Relaxed structures: P213 CoSi(100) on I-42m Ag2BaGeS4(001)

5 cells of CoSi(100) on 2 of Ag2BaGeS4(001), with [02-1] along [1-10]; the film is strained by −1.5% and −1.5% in the plane and +1.5% along its normal. The learned potential PET-MAD placed the film on the substrate, for up to three pairs of terminations. DFT then relaxed up to 6 Å on each side of the interface, with the rest of the substrate held and the rest of the film rigid, and the same atoms of each slab alone.

The interface (24 Ag, 12 Ba, 60 Co, 12 Ge, 48 S and 60 Si atoms), relaxed in r2SCAN+rVV10:
216
Lattice="6.8125 6.8125 0 -6.8125 6.8125 0 0 0 50.4" pbc="T T F"
S 1.258 1.415 7.045
S -1.277 5.429 7.032
S 1.258 8.227 7.045
S -1.277 12.242 7.032
Ag -0.01 3.42 7.127
Ag -0.01 10.233 7.127
Ge -0.007 0.008 8.209
Ge -0.007 6.82 8.209
Ba -3.407 3.408 8.471
Ba 3.406 3.408 8.471
S -5.502 5.57 9.525
S 1.311 5.57 9.525
S -1.315 8.065 9.542
S 5.498 8.065 9.542
Ag -0.001 3.415 10.231
Ag 0 10.227 10.231
Ag -3.41 6.813 10.341
Ag 3.403 6.813 10.341
S 2.094 2.119 11.114
S -2.097 4.698 11.115
S 2.094 8.931 11.114
S -2.097 11.51 11.115
Ba 0 0 12.344
Ge -3.406 3.406 12.344
Ge 3.406 3.406 12.344
Ba 0 6.813 12.344
S -2.113 2.113 13.595
S -4.7 4.7 13.595
S 2.113 4.7 13.595
S -2.113 8.925 13.595
Ag 0 3.406 14.345
Ag -3.406 6.813 14.345
Ag 3.406 6.812 14.345
Ag 0 10.219 14.345
S 1.293 1.293 15.094
S -1.293 5.519 15.094
S 5.519 5.519 15.094
S 1.293 8.106 15.094
Ge 0 0 16.345
Ba -3.406 3.406 16.345
Ba 3.406 3.406 16.345
Ge 0 6.813 16.345
S -1.293 1.293 17.596
S -5.519 5.519 17.596
S 1.293 5.519 17.596
S -1.293 8.106 17.596
Ag 0 3.406 18.345
Ag -3.406 6.813 18.345
Ag 3.406 6.812 18.345
Ag 0 10.219 18.345
S 2.113 2.113 19.094
S -2.113 4.7 19.094
S 4.7 4.7 19.094
S 2.113 8.925 19.094
Ba 0 0 20.345
Ge -3.406 3.406 20.345
Ge 3.406 3.406 20.345
Ba 0 6.813 20.345
S -2.113 2.113 21.596
S -4.7 4.7 21.596
S 2.113 4.7 21.596
S -2.113 8.925 21.596
Ag 0 3.406 22.346
Ag -3.406 6.813 22.346
Ag 3.406 6.812 22.346
Ag 0 10.219 22.346
S 1.293 1.293 23.095
S -1.293 5.519 23.095
S 5.519 5.519 23.095
S 1.293 8.106 23.095
Ge 0 0 24.346
Ba -3.406 3.406 24.346
Ba 3.406 3.406 24.346
Ge 0 6.813 24.346
S -1.284 8.192 25.542
S 1.296 12.326 25.604
S -1.166 1.354 25.661
S 1.273 5.579 25.67
Ag -0.033 10.264 26.161
Ag 0.32 3.303 26.25
Ag -3.37 6.695 26.289
S 4.491 5.006 26.701
S -1.93 4.674 26.878
Ag 3.187 7.059 26.875
S -4.294 8.781 27.439
S 2.09 9.112 27.395
Ge -3.038 10.468 28.314
Ge -3.23 3.687 28.372
Ba 6.568 6.573 28.423
Ba -0.385 7.04 28.415
S -4.406 5.265 29.357
S -1.081 10.313 29.393
S -1.777 2.427 29.546
S 2.127 4.526 29.59
Ag 2.676 7.063 29.816
Ag -3.952 8.068 29.888
Co 1.508 3.11 31.513
Si -0.797 3.19 31.516
Co -3.972 5.793 31.465
Si -2.1 7.217 31.54
Co 4.183 8.527 31.499
Co -1.213 11.188 31.46
Si 3.317 4.55 31.597
Co 0.152 7.123 31.604
Si 1.842 8.643 31.617
Si 0.508 12.672 31.647
Si 4.832 6.454 32.182
Si -0.612 9.138 32.237
Si -3.383 3.737 32.296
Si 0.712 5.087 32.328
Si -4.759 7.844 32.304
Co -0.199 1.139 32.42
Co -1.548 5.181 32.442
Co -2.901 9.296 32.431
Co 2.553 6.572 32.485
Co 1.165 10.653 32.514
Co -3.102 6.966 33.65
Si 0.648 2.781 33.731
Co -1.717 2.892 33.686
Co 2.381 4.26 33.708
Si 3.37 8.234 33.738
Co -0.401 12.411 33.712
Si -4.815 5.5 33.755
Si -0.719 6.854 33.75
Co 1.007 8.342 33.778
Si -2.079 10.919 33.754
Co -0.089 4.742 34.634
Si -2.362 4.903 34.574
Co 4.007 6.101 34.626
Si 1.728 6.266 34.596
Co -5.54 7.48 34.622
Si 5.804 7.632 34.562
Co -1.459 8.814 34.634
Si -3.726 8.982 34.568
Co 2.649 10.207 34.641
Si 0.356 10.339 34.61
Co 1.442 2.994 35.921
Co -4.01 5.723 35.923
Co 0.07 7.079 35.934
Co 4.169 8.445 35.925
Co -1.288 11.172 35.928
Si -0.916 3.109 35.975
Si 3.171 4.475 35.977
Si -2.283 7.196 35.975
Si 1.815 8.562 35.987
Si 0.444 12.655 35.977
Co -0.208 1.125 36.849
Si -3.382 3.698 36.8
Si 0.705 5.061 36.8
Co -1.57 5.212 36.849
Si 4.793 6.423 36.8
Co 2.517 6.575 36.849
Si -4.745 7.786 36.8
Si -0.657 9.148 36.8
Co -2.933 9.3 36.849
Co 1.155 10.662 36.849
Co -1.743 2.878 38.142
Co 2.345 4.241 38.142
Co -3.105 6.966 38.142
Co 0.982 8.328 38.142
Co -0.38 12.416 38.142
Si 0.62 2.754 38.195
Si -4.829 5.479 38.195
Si -0.742 6.841 38.195
Si 3.346 8.204 38.195
Si -2.105 10.929 38.195
Si -2.361 4.892 39.012
Si 1.726 6.255 39.012
Si 5.814 7.617 39.012
Si -3.724 8.98 39.012
Si 0.363 10.342 39.012
Co -0.088 4.744 39.053
Co 3.999 6.107 39.053
Co -5.538 7.469 39.053
Co -1.451 8.832 39.053
Co 2.637 10.194 39.053
Co 1.445 2.981 40.321
Co -4.005 5.706 40.321
Co 0.082 7.068 40.321
Co 4.17 8.431 40.321
Co -1.28 11.156 40.321
Si -0.91 3.11 40.399
Si 3.177 4.472 40.399
Si -2.273 7.197 40.399
Si 1.815 8.56 40.399
Si 0.452 12.647 40.399
Co -0.215 1.12 41.214
Si -3.391 3.695 41.23
Si 0.697 5.058 41.23
Co -1.578 5.208 41.214
Si 4.784 6.42 41.23
Co 2.51 6.57 41.214
Si -4.753 7.783 41.23
Si -0.666 9.145 41.23
Co -2.94 9.295 41.214
Co 1.147 10.658 41.214
Co -1.728 2.843 42.497
Co 2.36 4.206 42.497
Co -3.09 6.931 42.497
Co 0.997 8.293 42.497
Co -0.365 12.381 42.497
Si 0.614 2.735 42.736
Si -4.836 5.46 42.736
Si -0.748 6.823 42.736
Si 3.339 8.185 42.736
Si -2.111 10.91 42.736
Co -0.117 4.767 43.336
Co 3.97 6.129 43.336
Co -5.567 7.492 43.336
Co -1.48 8.854 43.336
Co 2.608 10.217 43.336
Si -2.419 4.848 43.406
Si 1.668 6.21 43.406
Si 5.756 7.573 43.406
Si -3.782 8.935 43.406
Si 0.306 10.298 43.406

The strained slab of P213 CoSi(100) alone (60 Co and 60 Si atoms), relaxed in r2SCAN+rVV10:
120
Lattice="6.8125 6.8125 0 -6.8125 6.8125 0 0 0 25.6" pbc="T T F"
Co 1.478 3.049 6.926
Si -0.818 3.13 6.879
Si 3.27 4.493 6.879
Co -3.972 5.774 6.926
Co 0.115 7.137 6.926
Si -2.18 7.218 6.879
Co 4.203 8.499 6.926
Si 1.907 8.58 6.879
Co -1.247 11.224 6.926
Si 0.545 12.668 6.879
Si -3.351 3.713 7.545
Si 0.736 5.076 7.546
Si 4.824 6.438 7.546
Si -4.714 7.801 7.545
Si -0.626 9.163 7.545
Co -0.176 1.106 7.754
Co -1.538 5.194 7.754
Co 2.549 6.556 7.754
Co -2.901 9.281 7.754
Co 1.187 10.644 7.754
Co -1.714 2.906 9.035
Co 2.374 4.269 9.035
Co -3.076 6.994 9.035
Co 1.011 8.356 9.035
Co -0.351 12.444 9.035
Si 0.638 2.783 9.051
Si -4.812 5.508 9.051
Si -0.725 6.871 9.051
Si 3.363 8.233 9.051
Si -2.087 10.958 9.051
Co -0.085 4.759 9.936
Si -2.365 4.914 9.88
Co 4.003 6.121 9.936
Si 1.723 6.277 9.88
Co -5.535 7.484 9.936
Si 5.81 7.639 9.88
Co -1.448 8.846 9.936
Si -3.727 9.002 9.88
Co 2.64 10.209 9.936
Si 0.36 10.364 9.88
Co 1.441 3.006 11.232
Co -4.009 5.731 11.232
Co 0.079 7.094 11.232
Co 4.166 8.456 11.232
Co -1.284 11.181 11.232
Si -0.913 3.124 11.282
Si 3.174 4.487 11.282
Si -2.276 7.212 11.282
Si 1.812 8.574 11.282
Si 0.449 12.662 11.282
Si -3.379 3.71 12.104
Si 0.709 5.073 12.104
Si 4.796 6.436 12.104
Si -4.741 7.798 12.104
Si -0.654 9.161 12.104
Co -0.204 1.137 12.153
Co -1.567 5.225 12.153
Co 2.521 6.587 12.153
Co -2.929 9.312 12.153
Co 1.158 10.675 12.153
Co -1.739 2.891 13.447
Co 2.348 4.253 13.447
Co -3.102 6.978 13.447
Co 0.986 8.341 13.447
Co -0.377 12.428 13.447
Si 0.624 2.766 13.5
Si -4.826 5.491 13.5
Si -0.739 6.854 13.5
Si 3.349 8.216 13.5
Si -2.101 10.941 13.5
Si -2.358 4.905 14.316
Si 1.729 6.267 14.316
Si 5.817 7.63 14.316
Si -3.721 8.992 14.316
Si 0.367 10.355 14.316
Co -0.085 4.757 14.357
Co 4.003 6.119 14.357
Co -5.535 7.482 14.357
Co -1.448 8.844 14.357
Co 2.64 10.207 14.357
Co 1.448 2.993 15.625
Co -4.002 5.718 15.625
Co 0.086 7.081 15.625
Co 4.173 8.443 15.625
Co -1.277 11.168 15.625
Si -0.907 3.122 15.704
Si 3.181 4.485 15.704
Si -2.269 7.21 15.704
Si 1.818 8.572 15.704
Si 0.456 12.66 15.704
Co -0.212 1.133 16.518
Si -3.387 3.708 16.534
Si 0.7 5.07 16.534
Co -1.574 5.22 16.518
Si 4.788 6.433 16.534
Co 2.513 6.583 16.518
Si -4.75 7.795 16.534
Si -0.662 9.158 16.534
Co -2.937 9.308 16.518
Co 1.151 10.67 16.518
Co -1.724 2.856 17.801
Co 2.363 4.218 17.801
Co -3.087 6.943 17.801
Co 1.001 8.306 17.801
Co -0.362 12.393 17.801
Si 0.617 2.747 18.04
Si -4.832 5.472 18.04
Si -0.745 6.835 18.04
Si 3.343 8.197 18.04
Si -2.107 10.922 18.04
Co -0.114 4.779 18.64
Co 3.974 6.142 18.64
Co -5.564 7.504 18.64
Co -1.476 8.867 18.64
Co 2.611 10.229 18.64
Si -2.416 4.86 18.71
Si 1.672 6.223 18.71
Si 5.759 7.585 18.71
Si -3.778 8.948 18.71
Si 0.309 10.31 18.71
